Relaxed structures: P4/nmm PrOCl(001) on Fd-3m ZnGa2O4(100)

2 cells of PrOCl(001) on 1 of ZnGa2O4(100), with [1-10] along [011]; the film is strained by +2.3% and +2.3% in the plane and −2.4% along its normal. The learned potential PET-MAD placed the film on the substrate, for up to three pairs of terminations. DFT then relaxed up to 6 Å on each side of the interface, with the rest of the substrate held and the rest of the film rigid, and the same atoms of each slab alone.

The interface (12 Cl, 18 Ga, 48 O, 12 Pr and 9 Zn atoms), relaxed in r2SCAN+rVV10:
99
Lattice="5.8848 0 0 0 5.8848 0 0 0 51.84" pbc="T T F"
O 1.332 3.342 6.56
O 4.409 5.254 6.948
Ga 5.814 4.226 7.032
Zn 2.412 2.984 8.027
Ga 4.343 5.882 8.749
O 5.83 1.241 8.877
O 2.846 1.336 8.966
O 0.041 4.487 8.964
O 2.821 4.586 9.103
Ga 1.335 0.024 9.194
Zn 5.871 2.815 10.03
O 4.246 0.009 10.909
O 1.597 0.03 11.072
Ga 2.969 1.47 11.061
O 1.618 2.926 11.146
O 4.271 2.94 11.145
Ga 2.954 4.426 11.062
Zn 5.804 0 12.106
O 2.942 1.605 13.041
O 2.942 4.279 13.041
Ga 1.471 2.942 13.136
Ga 4.414 2.942 13.136
O 0 1.605 13.231
O 0 4.279 13.231
Zn 2.942 0 14.176
O 1.337 2.942 15.121
O 4.548 2.942 15.121
Ga 0 1.471 15.216
Ga 0 4.414 15.216
O 1.337 0 15.311
O 4.548 0 15.311
Zn 2.942 2.942 16.256
O 0 1.337 17.202
O 0 4.548 17.202
Ga 1.471 0 17.297
Ga 4.414 0 17.297
O 2.942 1.337 17.392
O 2.942 4.548 17.392
Zn 0 2.942 18.337
O 1.605 0 19.282
O 4.279 0 19.282
Ga 2.942 1.471 19.377
Ga 2.942 4.414 19.377
O 1.605 2.942 19.472
O 4.279 2.942 19.472
Zn 0.003 5.821 20.418
O 2.953 1.621 21.361
Ga 4.421 2.964 21.44
O 2.944 4.271 21.366
O 5.874 1.602 21.467
Ga 1.465 2.952 21.463
O 0.002 4.244 21.592
Zn 3.053 0 22.465
Ga 5.835 1.361 23.362
O 1.372 0.014 23.538
O 1.3 2.842 23.453
O 4.546 2.866 23.487
O 4.635 5.834 23.576
Ga 5.827 4.348 23.72
Zn 2.918 2.61 24.533
Ga 1.69 5.787 25.381
O 0.473 4.472 25.575
O 2.863 1.165 25.752
Cl 5.869 1.457 26.546
Cl 3.321 4.117 26.475
Pr 0.186 4.212 27.992
Pr 3.189 1.331 28.075
O 1.681 5.703 29.107
O 1.68 2.785 29.175
O 4.634 2.79 29.219
O 4.631 5.698 29.178
Pr 0.228 1.287 30.324
Pr 3.142 4.257 30.342
Cl 3.156 1.303 31.641
Cl 0.214 4.245 31.641
Cl 0.215 1.305 33.364
Cl 3.157 4.248 33.364
Pr 3.155 1.306 34.67
Pr 0.212 4.248 34.67
O 1.683 2.776 35.822
O 4.625 2.777 35.821
O 1.682 5.719 35.821
O 4.625 5.719 35.822
Pr 0.213 1.307 36.971
Pr 3.155 4.249 36.971
Cl 3.156 1.303 38.279
Cl 0.214 4.245 38.279
Cl 0.215 1.305 40.002
Cl 3.157 4.248 40.002
Pr 3.158 1.308 41.36
Pr 0.216 4.25 41.36
O 1.688 2.777 42.535
O 4.629 2.778 42.533
O 1.687 5.72 42.533
O 4.63 5.719 42.535
Pr 0.216 1.31 43.717
Pr 3.159 4.252 43.717
Cl 3.156 1.3 45.114
Cl 0.214 4.242 45.114

The strained slab of P4/nmm PrOCl(001) alone (12 Cl, 12 O and 12 Pr atoms), relaxed in r2SCAN+rVV10:
36
Lattice="5.8848 0 0 0 5.8848 0 0 0 32" pbc="T T F"
Cl 0.194 1.302 6.807
Cl 3.134 4.245 6.807
Pr 3.134 1.306 8.197
Pr 0.193 4.249 8.197
O 1.664 2.777 9.353
O 4.606 2.777 9.352
O 1.664 5.719 9.353
O 4.606 5.719 9.352
Pr 0.192 1.306 10.506
Pr 3.135 4.248 10.506
Cl 3.135 1.305 11.82
Cl 0.193 4.247 11.82
Cl 0.193 1.307 13.543
Cl 3.136 4.249 13.543
Pr 3.133 1.307 14.849
Pr 0.191 4.25 14.849
O 1.661 2.778 16
O 4.603 2.778 16
O 1.661 5.721 16
O 4.604 5.72 16
Pr 0.192 1.309 17.15
Pr 3.134 4.251 17.15
Cl 3.135 1.305 18.458
Cl 0.193 4.247 18.458
Cl 0.193 1.307 20.181
Cl 3.136 4.249 20.181
Pr 3.137 1.31 21.539
Pr 0.194 4.252 21.539
O 1.667 2.779 22.714
O 4.608 2.78 22.712
O 1.665 5.722 22.712
O 4.609 5.721 22.714
Pr 0.195 1.312 23.895
Pr 3.137 4.254 23.895
Cl 3.134 1.301 25.293
Cl 0.192 4.244 25.293

The interface (12 Cl, 18 Ga, 48 O, 12 Pr and 9 Zn atoms), relaxed in r2SCAN+rVV10:
99
Lattice="5.8848 0 0 0 5.8848 0 0 0 51.84" pbc="T T F"
O 1.43 2.676 6.646
O 4.224 3.878 6.666
Ga 5.842 3.439 7.009
Zn 2.922 2.997 7.702
O 5.827 1.24 8.804
O 0.058 4.543 8.755
O 2.95 1.308 8.928
Ga 1.42 0.058 9.007
O 2.896 4.616 9.01
Ga 4.431 5.833 8.952
Zn 0.006 2.873 9.933
O 1.605 0.027 10.94
O 4.273 5.873 10.912
Ga 2.963 1.48 10.965
Ga 2.927 4.418 10.983
O 1.61 2.937 11.062
O 4.279 2.945 11.059
Zn 5.872 0.001 12.048
O 2.942 1.605 12.96
O 2.942 4.279 12.96
O 0 1.605 13.15
Ga 1.471 2.942 13.055
Ga 4.414 2.942 13.055
O 0 4.279 13.15
Zn 2.942 0 14.095
O 1.337 2.942 15.04
O 4.548 2.942 15.04
Ga 0 1.471 15.135
Ga 0 4.414 15.135
O 1.337 0 15.23
O 4.548 0 15.23
Zn 2.942 2.942 16.175
O 0 1.337 17.121
O 0 4.548 17.121
Ga 1.471 0 17.216
Ga 4.414 0 17.216
O 2.942 1.337 17.311
O 2.942 4.548 17.311
Zn 0 2.942 18.256
O 1.605 0 19.201
O 4.279 0 19.201
Ga 2.942 1.471 19.296
Ga 2.942 4.414 19.296
O 1.605 2.942 19.391
O 4.279 2.942 19.391
Zn 0.003 0.065 20.337
O 2.945 1.616 21.286
O 2.952 4.263 21.282
Ga 1.466 2.933 21.383
Ga 4.422 2.922 21.36
O 5.875 4.284 21.388
O 0.002 1.643 21.508
Zn 3.054 0.002 22.385
Ga 5.835 4.527 23.28
O 1.297 3.045 23.374
O 4.549 3.021 23.41
O 4.633 0.052 23.499
O 1.372 5.872 23.457
Ga 5.827 1.537 23.637
Zn 2.918 3.276 24.454
Ga 1.689 0.097 25.299
O 0.482 1.422 25.489
O 2.867 4.723 25.67
Cl 3.328 1.774 26.4
Cl 5.872 4.435 26.456
Pr 0.211 1.7 27.91
Pr 3.214 4.581 27.993
O 1.706 0.208 29.026
O 4.658 0.214 29.096
O 1.705 3.129 29.094
O 4.659 3.123 29.137
Pr 0.253 4.625 30.244
Pr 3.168 1.655 30.26
Cl 0.242 1.669 31.562
Cl 3.184 4.611 31.562
Cl 3.185 1.671 33.285
Cl 0.242 4.613 33.285
Pr 0.24 1.671 34.591
Pr 3.182 4.614 34.591
O 1.71 0.2 35.742
O 4.652 0.2 35.742
O 1.71 3.142 35.742
O 4.652 3.142 35.742
Pr 3.183 1.673 36.892
Pr 0.241 4.615 36.892
Cl 0.242 1.669 38.2
Cl 3.184 4.611 38.2
Cl 3.185 1.671 39.923
Cl 0.242 4.613 39.923
Pr 0.243 1.674 41.281
Pr 3.186 4.616 41.281
O 1.716 0.2 42.456
O 4.657 0.201 42.454
O 1.714 3.144 42.454
O 4.658 3.143 42.456
Pr 3.186 1.676 43.637
Pr 0.244 4.618 43.637
Cl 0.241 1.665 45.035
Cl 3.183 4.608 45.035
